Relaxed surfaces of BaCe2O4 (Pnma)

Miller indices refer to the conventional cell with roughly a = 10.7 Å, b = 3.6 Å, c = 12.6 Å. A slab's termination, or an adsorbate's site, needn't be the most stable one. Unless it was free, the lattice is the bulk crystal's, which may come from another functional.

A (001) slab with Ce4O8 beyond the crystal's formula (Ba4Ce12O24, net moment 8 μB), relaxed in r2SCAN:
40
Lattice="3.6387 0 0 0 10.6466 0 0 0 33.7825" pbc="T T F"
O 0.91 4.81 8.222
Ce 2.729 4.65 9.29
Ce 0.91 0.924 9.442
O 2.729 2.333 9.51
O 2.729 10.203 9.783
O 2.729 6.538 10.77
O 0.91 4.19 11.107
O 0.91 0.72 11.682
Ce 2.729 9.742 11.999
Ce 0.91 6.208 12.068
Ba 2.729 2.716 12.375
O 0.91 8.431 12.894
O 2.729 5.601 13.491
O 2.729 0.113 14.2
O 0.91 3.067 14.801
Ba 2.729 8 15.076
Ce 0.91 0.795 15.454
Ce 2.729 4.481 15.48
O 0.91 6.069 15.983
O 0.91 9.388 16.706
O 2.729 1.259 17.076
O 2.729 4.577 17.8
Ce 0.91 6.166 18.302
Ce 2.729 9.851 18.328
Ba 0.91 2.646 18.706
O 2.729 7.58 18.981
O 0.91 10.534 19.583
O 0.91 5.045 20.291
O 2.729 2.215 20.888
Ba 0.91 7.931 21.407
Ce 2.729 4.439 21.714
Ce 0.91 0.905 21.783
O 2.729 9.926 22.1
O 2.729 6.457 22.675
O 0.91 4.108 23.012
O 0.91 0.443 24
O 0.91 8.313 24.273
Ce 2.729 9.723 24.34
Ce 0.91 5.997 24.493
O 2.729 5.837 25.561
